Relaxed point defects in ZnMoO4 (C2/m)

Each is one defect in a periodic cell, named by the atoms that it adds and removes. Nearby atoms may have rearranged, and its site needn't be the most stable one. Unless it was free, the lattice is the bulk crystal's, which may come from another functional.

One interstitial Mo atom (Mo17O64Zn16, charge +5, atomic moments summing to 0.9 μB), loosely relaxed in r2SCAN:
97
Lattice="-8.2398 0 -6.7086 2.0605 -9.2965 -6.7164 -2.0605 -9.2965 6.7164" pbc="T T T"
Mo -4.342 -9.35 -10.781
Zn -7.167 -7.513 -10.129
O -5.902 -9.401 -9.819
O -5.893 -6.019 -9.762
O -5.819 -12.738 -9.323
O -7.275 -7.819 -8.062
O -7.543 -10.558 -8.027
Zn -5.788 -9.338 -7.798
O 0.343 -9.195 -7.674
O -4.823 -4.332 -7.711
O -4.279 -8.014 -7.489
O -4.509 -10.668 -7.222
Mo -3.056 -7.002 -6.764
Mo -8.216 -16.224 -6.712
Mo -3.161 -11.599 -6.663
Mo -7.793 -7.267 -6.487
Mo -8.11 -2.292 -6.524
O -7.013 -15.139 -6.062
O -6.865 -12.443 -6.055
O -1.773 -7.937 -6.072
O -1.882 -10.659 -5.97
O -6.78 -6.022 -5.953
Zn -5.345 -4.556 -5.824
O -6.624 -0.507 -5.766
Zn -0.289 -9.261 -5.734
O -6.801 -8.78 -5.667
O -6.958 -3.306 -5.715
Zn -5.557 -13.86 -5.622
O -3.915 -6.056 -5.48
O -3.863 -12.665 -5.39
O 1.407 -7.895 -5.357
O -3.93 -3.103 -5.434
O 1.135 -10.722 -5.331
O -3.965 -15.4 -5.212
Mo -1.164 -4.696 -4.085
Mo -1.078 -14.026 -4.004
O -5.729 -17.062 -3.908
Mo -6.349 -9.172 -3.912
O -5.393 -10.603 -3.82
O -0.174 -12.589 -3.678
O -5.484 -13.886 -3.587
O -0.405 -9.194 -3.582
O -2.952 -7.946 -3.606
O -0.364 -6.161 -3.601
O -5.485 -4.688 -3.645
Zn -4.077 -6.267 -3.458
Zn -4.336 -2.885 -3.519
Zn -4.086 -12.238 -3.355
Zn -4.305 -15.799 -3.283
O -7.937 -12.44 -3.347
Zn 0.908 -10.952 -3.319
O -5.545 -7.783 -3.27
O -7.951 -6.189 -3.328
O -5.362 -1.241 -3.346
O -3.077 -17.468 -3.196
O -2.658 -13.89 -3.156
O -7.935 -9.32 -3.064
O -2.771 -4.64 -3.143
O -2.756 -10.702 -2.977
Mo -2.04 -9.144 -2.785
O -2.693 -1.773 -2.819
Mo -7.112 -13.832 -2.726
Mo -7.004 -4.908 -2.648
Zn -2.591 -3.432 -1.537
O -4.35 -15.36 -1.392
O -4.242 -12.491 -1.35
O -9.495 -10.832 -1.313
O -9.4 -7.893 -1.257
O -4.018 -6.355 -1.302
O -4.519 -3.233 -1.342
Zn -2.747 -13.96 -1.004
O -6.374 -10.643 -0.969
O -2.109 -8.587 -1.023
Zn -8.034 -9.432 -0.929
O -6.503 -5.414 -0.947
O -1.15 -12.665 -0.761
O -1.298 -15.364 -0.712
O -0.905 -6.102 -0.684
O -1.046 -3.388 -0.53
O -6.536 -8.125 -0.335
Mo -2.526 -6.671 -0.189
Mo -5.179 -11.571 -0.12
Mo 0.008 -11.617 -0.024
Mo -5.479 -6.857 0.036
O -4.027 -10.481 0.618
O -3.937 -7.685 0.78
O -3.414 -13.979 0.896
O -3.097 -5.091 0.878
Zn -2.435 -9.449 1.024
O -1.159 -7.668 1.24
O -0.866 -10.667 1.26
O -2.382 -12.558 3.126
O -2.486 -9.32 3.116
Zn -1.095 -11.045 3.368
Zn -1.148 -7.677 3.431
O -2.396 -6.107 3.414
Mo -4.076 -9.423 4.066

O in place of one Zn atom (Mo16O65Zn15, charge +2), loosely relaxed in r2SCAN:
96
Lattice="-8.2398 0 -6.7086 2.0605 -9.2965 -6.7164 -2.0605 -9.2965 6.7164" pbc="T T T"
Mo -4.233 -9.449 -10.718
O -5.939 -12.619 -9.887
O -5.779 -9.721 -9.854
O -5.726 -6.909 -9.885
O -6.738 -7.597 -9.552
O -6.827 -7.782 -8.171
O -7.417 -10.739 -8.023
O -5.323 -4.768 -7.893
O 0.14 -9.322 -7.746
O -4.781 -13.91 -7.641
Zn -5.754 -9.54 -7.644
O -4.385 -10.907 -7.432
O -4.198 -8.226 -7.356
Mo -8.201 -2.404 -6.754
Mo -3.08 -11.766 -6.669
Mo -3.084 -7.068 -6.687
Mo -8.243 -7.178 -6.65
O -1.979 -10.642 -5.956
O -7.078 -6.109 -5.976
O -6.934 -3.322 -5.978
O -7.202 -15.207 -5.915
O -7.075 -12.549 -5.914
O -6.738 -8.939 -5.897
O -1.771 -7.888 -5.912
Zn -5.58 -13.968 -5.754
Zn -5.462 -4.67 -5.773
Zn -0.319 -9.321 -5.743
O 1.143 -10.864 -5.494
O 1.253 -8.018 -5.524
O -3.985 -6.079 -5.455
O -3.855 -3.248 -5.487
O -4.047 -15.371 -5.367
O -3.903 -12.604 -5.264
Mo -6.338 -9.177 -4.141
Mo -1.264 -13.974 -3.986
O -5.487 -10.67 -3.926
Mo -0.822 -4.416 -3.912
O -0.45 -9.518 -3.66
O -6.028 -14.149 -3.633
O -0.478 -12.483 -3.583
O -5.343 -7.87 -3.621
O -5.404 -4.62 -3.611
O -5.748 -17.113 -3.492
O -5.283 -1.451 -3.464
Zn 0.951 -11.096 -3.422
Zn -4.027 -6.312 -3.382
Zn -4.033 -3.045 -3.351
Zn -4.332 -15.604 -3.342
Zn -4.065 -12.061 -3.337
O 0.817 -5.082 -3.331
O -2.764 -1.497 -3.26
O -3.101 -17.234 -3.22
O -2.572 -7.687 -3.163
O -2.882 -13.98 -3.095
O -7.911 -12.179 -3.105
O -7.853 -9.187 -3.113
O -7.825 -6.141 -3.103
O -2.424 -4.713 -3.085
Mo -7.619 -13.854 -2.867
O -2.961 -10.509 -2.714
Mo -7.026 -4.665 -2.685
Mo -1.848 -9.167 -2.613
O -4.418 -12.596 -1.391
O -4.444 -15.377 -1.3
O -9.509 -10.693 -1.329
O -9.417 -7.865 -1.266
O -4.276 -6.071 -1.349
O -4.194 -3.278 -1.277
Zn -2.828 -13.993 -0.968
Zn -7.907 -9.243 -0.945
O -1.339 -8.918 -0.888
Zn -2.693 -4.73 -0.94
O -1.392 -15.38 -0.78
O -6.394 -10.619 -0.829
O -1.057 -6.167 -0.849
O -1.077 -3.488 -0.846
O -1.302 -12.585 -0.685
O -6.349 -7.911 -0.729
Mo -5.153 -11.58 -0.088
Mo -0.095 -16.271 -0.017
Mo -0.058 -11.592 0.013
Mo -5.164 -6.896 0.018
O -3.86 -10.601 0.556
O -3.954 -7.897 0.759
O -8.484 -9.531 0.977
Zn -2.435 -9.23 0.953
O -3.429 -4.801 0.965
O -3.117 -14.056 1.125
O -0.846 -10.576 1.295
O -0.971 -7.682 1.447
O -2.545 -12.042 2.913
O -2.489 -9.144 3.11
O -2.397 -6.021 3.298
Zn -1.072 -10.692 3.352
Zn -1.079 -7.502 3.482
Mo -4.138 -9.279 3.953

O in place of one Zn atom (Mo16O65Zn15, charge -2), loosely relaxed in r2SCAN:
96
Lattice="-8.2398 0 -6.7086 2.0605 -9.2965 -6.7164 -2.0605 -9.2965 6.7164" pbc="T T T"
Mo -4.205 -9.318 -10.775
Zn -7.167 -7.531 -10.074
O -5.824 -9.338 -9.906
O -5.744 -12.372 -9.75
O -5.704 -6.219 -9.694
O -7.488 -10.682 -8.195
O -7.405 -7.951 -8.149
Zn -5.799 -9.311 -7.839
O 0.308 -9.051 -7.697
O -4.681 -14.016 -7.621
O -4.257 -10.661 -7.587
O -4.669 -4.547 -7.598
O -4.241 -7.949 -7.528
Mo -3.073 -11.634 -6.774
Mo -3.072 -6.933 -6.748
Mo -8.148 -11.365 -6.635
Mo -8.122 -7.233 -6.624
O -6.906 -12.57 -6.34
O -6.927 -5.983 -6.343
O -1.823 -10.63 -6.09
O -6.295 -9.383 -5.959
O -1.834 -7.916 -6.03
O -7.071 -15.196 -5.854
O -6.996 -3.321 -5.877
Zn -0.301 -9.271 -5.849
Zn -5.49 -13.858 -5.74
Zn -5.486 -4.703 -5.731
O -3.939 -12.423 -5.396
O 1.124 -10.793 -5.436
O 1.17 -7.775 -5.367
O -3.982 -6.147 -5.39
O -4.045 -15.265 -5.318
O -3.95 -3.322 -5.29
O -8.223 -10.711 -4.918
O -8.185 -7.885 -4.924
Mo -6.601 -9.343 -4.178
Mo -1.184 -14.047 -4.049
Mo -1.146 -4.606 -4.04
O -0.406 -9.3 -3.755
O -5.468 -17.144 -3.615
O -5.563 -13.766 -3.613
O -0.201 -12.667 -3.637
O -5.669 -10.707 -3.597
O -5.688 -7.944 -3.649
O -5.564 -4.799 -3.629
O -5.359 -1.429 -3.599
O -0.164 -5.928 -3.457
Zn -4.121 -15.616 -3.357
Zn -4.278 -12.14 -3.351
Zn 1.028 -11.059 -3.414
Zn -4.329 -6.496 -3.396
O -2.837 -17.146 -3.251
O -2.804 -10.783 -3.272
O -2.89 -7.924 -3.344
Zn -9.283 -7.665 -3.275
Zn -4.021 -2.956 -3.325
O -2.711 -13.928 -3.063
O -2.683 -4.655 -3.072
O -8.197 -12.7 -2.986
O -8.155 -5.905 -3.01
O -2.715 -1.474 -3.022
Mo -1.972 -9.313 -2.873
O -7.987 -9.314 -2.835
Mo -7.087 -13.958 -2.609
Mo -7.086 -4.61 -2.635
O -4.341 -15.314 -1.379
O -4.256 -6.164 -1.408
O -4.326 -3.297 -1.351
O -4.25 -12.409 -1.307
O -9.719 -10.86 -1.288
O -9.502 -7.741 -1.211
O -1.868 -9.216 -1.08
Zn -2.738 -4.917 -0.956
Zn -2.759 -13.737 -0.93
Zn -7.847 -9.24 -0.91
O -1.212 -15.048 -0.718
O -6.662 -10.849 -0.746
O -6.399 -7.909 -0.649
O -1.224 -3.641 -0.634
O -1.357 -12.245 -0.326
O -1.35 -6.403 -0.339
Mo -0.055 -16.123 0.043
Mo -5.325 -11.672 0.012
O -1.018 -9.324 0.045
Mo -5.204 -6.84 0.043
Mo -0.073 -2.502 0.04
O -4.364 -10.512 0.765
O -4.074 -7.781 0.846
O -3.482 -14.126 0.946
O -8.571 -9.337 0.918
O -3.566 -4.737 0.925
O -2.449 -12.356 2.904
O -2.443 -6.24 3.043
O -2.369 -9.246 3.217
Zn -1.095 -10.916 3.416
Mo -3.987 -9.24 3.986

O in place of one Zn atom (Mo16O65Zn15, charge -4), loosely relaxed in r2SCAN:
96
Lattice="-8.2398 0 -6.7086 2.0605 -9.2965 -6.7164 -2.0605 -9.2965 6.7164" pbc="T T T"
Mo -4.247 -9.248 -10.779
Zn -7.204 -7.645 -10.05
O -6.006 -5.983 -9.882
O -5.761 -12.338 -9.807
O -5.816 -9.273 -9.839
O -7.338 -10.717 -7.976
O -7.323 -7.888 -8.028
O -4.156 -7.829 -7.808
O -4.876 -14.005 -7.678
O 0.256 -9.148 -7.664
O -4.772 -4.637 -7.676
Zn -5.904 -9.371 -7.555
O -4.214 -10.599 -7.535
Mo -3.087 -6.942 -6.797
Mo -3.087 -11.63 -6.727
O -7.066 -5.75 -6.27
O -7.168 -12.842 -6.024
O -1.821 -10.692 -5.986
O -1.909 -7.987 -6.047
O -6.974 -15.421 -5.916
O -6.975 -3.186 -5.905
Zn -5.488 -4.642 -5.751
Zn -5.534 -13.94 -5.746
Zn -0.344 -9.275 -5.74
O -5.385 -8.815 -5.744
O -7.417 -10.2 -5.452
O -4.003 -15.251 -5.356
O -4.028 -12.438 -5.412
O 1.187 -7.866 -5.383
O -3.99 -6.13 -5.436
O 1.153 -10.704 -5.344
O -8.664 -7.784 -5.323
O -4.005 -3.284 -5.346
Mo -6.31 -9.316 -4.266
Mo -1.171 -13.994 -4.051
Mo -1.161 -4.729 -3.917
O -5.536 -17.022 -3.735
O -5.522 -13.892 -3.591
O -0.156 -12.649 -3.623
O -0.375 -9.272 -3.635
O -0.446 -6.285 -3.558
O -5.569 -4.707 -3.637
O -5.339 -1.321 -3.584
O -5.396 -10.604 -3.5
O -5.933 -7.743 -3.453
Zn -9.25 -7.703 -3.404
Zn -4.393 -6.534 -3.408
Zn -4.099 -2.955 -3.367
Zn -4.12 -15.582 -3.338
Zn -4.168 -12.177 -3.33
O -2.938 -17.204 -3.196
Zn 0.965 -10.968 -3.24
O -3.007 -7.957 -3.203
O -8.196 -5.874 -3.208
O -0.23 -3.462 -3.225
O -2.742 -13.899 -3.118
O -7.921 -12.409 -3.065
O -2.705 -10.848 -3.085
O -8.007 -9.331 -3.083
O -2.797 -4.659 -3.094
O -2.698 -1.548 -3.055
Mo -7.125 -13.887 -2.698
Mo -1.987 -9.298 -2.709
Mo -7.148 -4.595 -2.711
O -4.411 -6.105 -1.379
O -4.374 -3.269 -1.354
O -4.197 -15.254 -1.278
O -4.319 -12.441 -1.295
O -9.691 -10.743 -1.318
O -9.508 -7.832 -1.33
Zn -7.953 -9.296 -1.09
O -1.181 -12.466 -0.966
O -1.659 -9.185 -1.033
Zn -2.853 -4.755 -1.001
Zn -2.715 -13.728 -0.903
O -6.711 -10.848 -0.805
O -1.19 -15.172 -0.676
O -1.406 -6.133 -0.749
O -6.477 -8.012 -0.584
O -1.281 -3.429 -0.543
Mo 0.002 -6.935 -0.077
Mo -0.022 -16.271 0.008
Mo -5.36 -11.626 -0.024
Mo -5.254 -6.921 0.027
Mo -0.069 -11.619 0.144
Mo -0.064 -2.335 0.064
O -4.419 -10.441 0.714
O -4.046 -7.797 0.805
O -8.639 -9.344 0.917
O -3.529 -4.596 0.927
O -3.326 -13.828 1.046
O -1.316 -11.407 1.409
O -2.488 -6.224 3.019
O -2.451 -9.224 3.214
Zn -1.054 -10.876 3.268
Mo -4.038 -9.285 4.009

O in place of one Zn atom (Mo16O65Zn15, charge +1, atomic moments summing to 0.9 μB), loosely relaxed in r2SCAN:
96
Lattice="-8.2398 0 -6.7086 2.0605 -9.2965 -6.7164 -2.0605 -9.2965 6.7164" pbc="T T T"
Mo -4.243 -9.513 -10.745
O -5.964 -12.658 -9.89
O -5.772 -9.694 -9.803
O -5.828 -6.884 -9.757
O -7 -7.381 -9.48
O -6.999 -7.879 -8.132
O -7.447 -10.771 -8.024
O -5.352 -4.769 -7.892
Zn -5.756 -9.514 -7.737
O 0.19 -9.392 -7.719
O -4.752 -13.89 -7.633
O -4.37 -10.871 -7.413
O -4.212 -8.178 -7.373
Mo -3.083 -11.761 -6.663
Mo -3.082 -7.053 -6.696
Mo -8.19 -2.373 -6.745
Mo -8.239 -7.143 -6.635
O -6.937 -3.315 -5.977
O -7.166 -15.252 -5.904
O -7.051 -12.599 -5.937
O -1.972 -10.656 -5.931
O -6.713 -8.94 -5.901
O -1.782 -7.907 -5.934
O -7.078 -6.076 -5.948
Zn -5.46 -4.655 -5.766
Zn -5.561 -13.995 -5.734
Zn -0.321 -9.328 -5.731
O 1.153 -10.85 -5.471
O 1.223 -8.004 -5.505
O -3.976 -6.062 -5.458
O -3.828 -3.251 -5.51
O -4.025 -15.369 -5.355
O -3.91 -12.609 -5.262
Mo -6.324 -9.184 -4.152
Mo -1.238 -13.947 -3.978
O -5.489 -10.687 -3.942
Mo -0.873 -4.362 -3.944
O -5.501 -17.324 -3.577
O -6.037 -14.227 -3.613
O -0.474 -12.439 -3.599
O -0.456 -9.498 -3.641
O -5.316 -7.883 -3.625
O -5.401 -4.634 -3.613
O -5.401 -1.627 -3.573
Zn 0.987 -11.059 -3.404
Zn -4.034 -6.298 -3.382
Zn -4.01 -3.008 -3.354
Zn -4.324 -15.701 -3.346
Zn -4.055 -12.055 -3.346
O 0.716 -5.033 -3.339
O -2.836 -1.365 -3.324
O -7.923 -12.261 -3.166
O -2.565 -7.651 -3.168
O -2.854 -17.078 -3.122
O -2.852 -13.96 -3.094
O -7.834 -9.199 -3.118
O -7.789 -6.172 -3.06
O -2.467 -4.656 -3.078
Mo -7.637 -13.93 -2.881
O -2.987 -10.479 -2.73
Mo -7.014 -4.672 -2.675
Mo -1.864 -9.144 -2.61
O -4.427 -12.591 -1.422
O -9.485 -10.719 -1.356
O -4.435 -15.37 -1.318
O -9.435 -7.882 -1.275
O -4.272 -6.074 -1.338
O -4.192 -3.259 -1.278
Zn -2.824 -14.012 -0.986
Zn -7.915 -9.246 -0.933
O -1.404 -8.913 -0.877
Zn -2.69 -4.707 -0.93
O -1.361 -15.37 -0.767
O -6.392 -10.613 -0.838
O -1.072 -6.13 -0.815
O -1.08 -3.452 -0.827
O -1.319 -12.608 -0.678
O -6.348 -7.914 -0.714
Mo -5.141 -11.572 -0.11
Mo -0.087 -16.289 0.001
Mo -0.047 -11.638 0.01
Mo -5.154 -6.905 0.03
O -3.84 -10.601 0.521
O -3.949 -7.909 0.779
O -8.575 -9.558 0.935
Zn -2.409 -9.243 0.964
O -3.422 -4.791 0.97
O -3.165 -14.048 1.095
O -0.806 -10.605 1.29
O -0.954 -7.705 1.46
O -2.607 -11.984 2.86
O -2.429 -9.171 3.109
Zn -1.037 -10.735 3.345
O -2.332 -5.968 3.308
Zn -1.069 -7.503 3.479
Mo -4.071 -9.25 3.975

O in place of one Zn atom (Mo16O65Zn15, charge -1, atomic moments summing to 0.8 μB), loosely relaxed in r2SCAN:
96
Lattice="-8.2398 0 -6.7086 2.0605 -9.2965 -6.7164 -2.0605 -9.2965 6.7164" pbc="T T T"
Mo -4.245 -9.335 -10.701
O -5.847 -9.349 -9.721
O -5.712 -6.29 -9.662
O -5.817 -12.337 -9.515
O -7.6 -7.909 -8.101
O -4.684 -14.235 -7.66
Zn -5.62 -9.114 -7.721
O 0.305 -9.114 -7.693
O -4.057 -10.426 -7.492
O -4.514 -4.749 -7.537
O -4.304 -7.706 -7.375
O -6.788 -12.48 -6.735
Mo -2.99 -11.554 -6.712
Mo -8.141 -6.95 -6.673
Mo -3.026 -6.76 -6.664
Mo -8.245 -2.369 -6.655
Mo -8.198 -11.464 -6.636
O -6.836 -5.861 -6.315
O -6.587 -9.73 -6.18
O -1.689 -10.687 -5.952
O -1.89 -7.89 -6.011
O -7.144 -15.059 -5.928
O -6.96 -3.261 -5.893
Zn -5.504 -13.831 -5.785
Zn -0.294 -9.213 -5.827
Zn -5.383 -4.615 -5.664
O -3.97 -12.388 -5.432
O 1.248 -10.71 -5.362
O 1.227 -7.75 -5.409
O -4.129 -15.279 -5.318
O -3.863 -3.24 -5.336
O -8.376 -7.94 -5.204
O -3.897 -6.095 -5.179
O -8.228 -11.035 -4.861
Mo -6.588 -9.473 -4.325
Mo -1.166 -14.041 -4.114
O -5.606 -8.05 -4.05
Mo -1.164 -4.633 -4.093
O -0.323 -9.201 -3.784
O -0.138 -12.696 -3.727
O -5.572 -10.735 -3.707
O -5.68 -13.695 -3.635
O -5.561 -4.562 -3.614
O -5.415 -1.468 -3.601
O -5.448 -17.22 -3.479
O -0.177 -5.93 -3.48
Zn -4.079 -15.697 -3.388
Zn -4.189 -12.225 -3.358
Zn 1.029 -11.043 -3.354
Zn -9.252 -7.651 -3.363
Zn 1.036 -7.564 -3.382
O -2.761 -17.168 -3.287
Zn -4.187 -6.778 -3.347
O -8.061 -5.9 -3.252
Zn -4.049 -2.954 -3.339
O -2.701 -13.885 -3.122
O -2.59 -10.863 -3.109
O -2.712 -1.475 -3.077
O -7.874 -9.276 -2.996
O -2.635 -4.568 -3.047
O -2.67 -8.125 -2.918
O -8.3 -12.812 -2.683
Mo -7.089 -4.598 -2.651
Mo -1.663 -9.512 -2.596
Mo -7.097 -14.034 -2.526
O -0.082 -10.585 -1.641
O -4.305 -6.152 -1.505
O -4.249 -15.342 -1.422
O -4.201 -12.373 -1.312
O -9.582 -10.703 -1.268
O -9.4 -7.726 -1.265
O -4.339 -3.232 -1.328
Zn -2.79 -13.84 -0.966
Zn -7.914 -9.271 -0.954
Zn -2.793 -4.781 -0.999
O -1.231 -15.166 -0.845
O -6.688 -10.867 -0.844
O -6.41 -7.957 -0.707
O -1.209 -3.416 -0.651
O -2.131 -9.149 -0.638
O -1.37 -6.111 -0.375
O -1.311 -12.531 -0.133
Mo -0.024 -16.119 -0.023
Mo -5.307 -11.584 -0.05
Mo -5.298 -6.786 -0.039
O -1.617 -9.843 0.361
O -4.426 -10.341 0.664
O -4.133 -7.655 0.79
O -3.569 -14.273 0.901
O -3.611 -4.674 0.874
O -8.561 -9.266 0.99
O -2.431 -12.393 2.746
O -2.429 -6.247 2.949
O -2.311 -9.291 3.245
Zn -1.123 -11.018 3.452
Mo -3.955 -9.272 3.98

O in place of one Zn atom (Mo16O65Zn15, charge -3, atomic moments summing to 0.9 μB), loosely relaxed in r2SCAN:
96
Lattice="-8.2398 0 -6.7086 2.0605 -9.2965 -6.7164 -2.0605 -9.2965 6.7164" pbc="T T T"
Mo -4.242 -9.242 -10.765
O -5.997 -5.994 -9.888
O -5.78 -12.364 -9.832
O -5.823 -9.277 -9.843
O -7.34 -10.728 -8.036
O -7.338 -7.895 -8.039
O -4.852 -13.985 -7.68
O 0.243 -9.169 -7.675
O -4.208 -7.884 -7.721
O -4.783 -4.646 -7.676
Zn -5.885 -9.339 -7.64
O -4.249 -10.627 -7.534
Mo -3.099 -6.952 -6.783
Mo -3.101 -11.637 -6.727
O -7.053 -5.775 -6.256
O -7.118 -12.817 -6.126
O -1.852 -10.673 -5.995
O -1.906 -7.971 -6.031
O -6.989 -15.396 -5.926
O -6.987 -3.198 -5.908
Zn -5.51 -13.953 -5.75
Zn -0.354 -9.276 -5.755
O -5.601 -8.935 -5.741
Zn -5.493 -4.647 -5.746
O -7.448 -10.17 -5.489
O -3.992 -15.276 -5.359
O -4.033 -12.439 -5.395
O 1.147 -10.71 -5.37
O 1.19 -7.864 -5.395
O -3.991 -6.142 -5.426
O -8.663 -7.783 -5.296
O -4.014 -3.293 -5.342
Mo -6.333 -9.265 -4.102
Mo -1.185 -13.971 -4.036
Mo -1.168 -4.716 -3.939
O -5.54 -17.02 -3.692
O -0.37 -9.282 -3.654
O -5.529 -13.89 -3.605
O -0.188 -12.625 -3.576
O -0.428 -6.251 -3.565
O -5.559 -4.707 -3.63
O -5.343 -1.318 -3.571
O -5.423 -10.583 -3.428
O -5.783 -7.735 -3.414
Zn 1.025 -7.638 -3.352
Zn -4.27 -6.431 -3.366
Zn -4.105 -2.95 -3.364
Zn -4.118 -15.594 -3.349
Zn -4.172 -12.185 -3.328
Zn 0.982 -10.968 -3.315
O -2.923 -17.207 -3.213
O -2.966 -7.936 -3.189
O -8.16 -5.92 -3.181
O -2.76 -13.907 -3.107
O -7.925 -12.418 -3.08
O -2.724 -10.842 -3.094
O -7.979 -9.332 -3.081
O -2.797 -4.676 -3.095
O -2.695 -1.553 -3.08
Mo -7.125 -13.895 -2.7
Mo -1.975 -9.306 -2.713
Mo -7.141 -4.605 -2.71
O -4.364 -3.26 -1.352
O -4.239 -15.284 -1.299
O -4.347 -12.457 -1.304
O -9.653 -10.734 -1.315
O -9.492 -7.839 -1.334
O -4.377 -6.086 -1.345
Zn -7.964 -9.29 -1.031
O -1.626 -9.219 -1.04
Zn -2.836 -4.739 -0.972
Zn -2.768 -13.776 -0.923
O -1.247 -12.484 -0.899
O -6.73 -10.85 -0.8
O -1.202 -15.188 -0.698
O -1.394 -6.131 -0.726
O -6.454 -8.018 -0.618
O -1.264 -3.426 -0.589
Mo 0.006 -6.95 -0.062
Mo -0.023 -16.268 -0.003
Mo -5.376 -11.636 -0.027
Mo -0.027 -11.62 0.037
Mo -5.234 -6.938 0.027
Mo -0.058 -2.34 0.048
O -4.422 -10.461 0.707
O -4.033 -7.821 0.806
O -8.63 -9.326 0.932
O -3.524 -4.55 0.943
O -3.356 -13.849 1.026
O -1.16 -11.226 1.412
O -2.49 -6.199 3.021
O -2.431 -9.241 3.231
Zn -1.096 -10.912 3.333
Zn -1.072 -7.673 3.301
O -2.308 -12.703 3.418
Mo -4.038 -9.295 3.998

O in place of one Mo atom (Mo15O65Zn16, charge +2, atomic moments summing to 1.7 μB), loosely relaxed in r2SCAN:
96
Lattice="-8.2398 0 -6.7086 2.0605 -9.2965 -6.7164 -2.0605 -9.2965 6.7164" pbc="T T T"
Mo -4.235 -9.312 -10.702
Zn -7.206 -10.978 -10.058
O -5.873 -6.059 -10.077
Zn -7.208 -7.558 -9.976
O -5.925 -12.557 -9.899
O -5.856 -9.274 -9.811
O -7.405 -10.879 -7.965
O -7.354 -7.869 -8.027
O -4.827 -13.927 -7.671
O 0.38 -9.42 -7.699
O -4.886 -4.791 -7.72
Zn -5.887 -9.331 -7.641
O -4.404 -10.701 -7.45
O -4.313 -7.998 -7.427
O -6.991 -15.806 -7.119
Mo -8.199 -11.875 -6.694
Mo -3.092 -11.59 -6.736
Mo -8.225 -6.95 -6.735
Mo -3.118 -6.973 -6.703
Mo -8.22 -2.219 -6.704
O -6.993 -12.93 -5.967
O -1.9 -10.552 -6.036
O -1.85 -7.915 -5.96
O -7 -3.227 -5.992
O -7.04 -5.962 -5.947
Zn -0.362 -9.342 -5.817
Zn -5.487 -4.619 -5.772
Zn -5.241 -13.82 -5.7
O -6.513 -9.164 -5.722
O 1.094 -7.703 -5.462
O -3.954 -15.368 -5.383
O 1.243 -10.62 -5.371
O -3.938 -6.056 -5.389
O -3.949 -3.216 -5.397
O -3.786 -12.495 -5.334
Mo -6.301 -9.247 -3.982
Mo -1.151 -4.584 -3.978
Mo -1.106 -13.975 -3.922
O -0.296 -9.217 -3.652
O -5.427 -17.167 -3.563
O -5.458 -13.928 -3.614
O -0.342 -12.454 -3.577
O -5.506 -10.744 -3.604
O -0.296 -6.06 -3.629
O -5.487 -4.63 -3.604
O -5.376 -7.868 -3.495
O -5.472 -1.456 -3.482
Zn -4.115 -15.639 -3.346
Zn -4.102 -12.177 -3.332
Zn -9.237 -10.953 -3.342
Zn -4.114 -6.292 -3.34
Zn -4.122 -2.953 -3.338
O -2.804 -10.645 -3.19
O -2.731 -7.755 -3.165
O -2.796 -1.4 -3.235
O -2.747 -17.11 -3.059
O -2.733 -13.968 -3.07
O -7.899 -12.464 -3.106
O -7.89 -6.154 -3.132
O -2.74 -4.6 -3.061
O -7.912 -9.192 -3.044
Mo -7.086 -13.953 -2.75
Mo -1.918 -9.222 -2.737
Mo -7.09 -4.665 -2.706
O -4.329 -15.359 -1.308
O -4.325 -12.519 -1.348
O -9.403 -10.613 -1.311
O -4.304 -6.08 -1.282
O -4.276 -3.227 -1.28
Zn -2.901 -13.904 -0.966
O -1.725 -9.244 -0.995
O -9.345 -7.51 -1.032
Zn -7.766 -9.445 -0.894
Zn -2.732 -4.629 -0.901
O -1.162 -5.946 -0.806
O -1.182 -12.901 -0.712
O -6.182 -10.582 -0.687
O -6.447 -7.91 -0.743
O -1.212 -3.22 -0.697
O -1.818 -15.859 -0.419
Mo -5.17 -6.991 0.006
Mo -5.044 -11.648 0.067
O -1.122 -15.822 0.656
O -4.003 -8.044 0.741
O -3.754 -10.75 0.804
Zn -2.356 -9.317 0.912
O -3.447 -13.793 0.989
O -8.525 -9.356 0.976
O -3.287 -4.843 1.05
O -0.896 -7.868 1.244
O -0.739 -10.881 1.284
O -2.348 -9.248 3.096
O -2.33 -12.472 3.229
Zn -1.002 -7.575 3.189
O -2.296 -6.06 3.44
Mo -3.971 -9.296 3.994
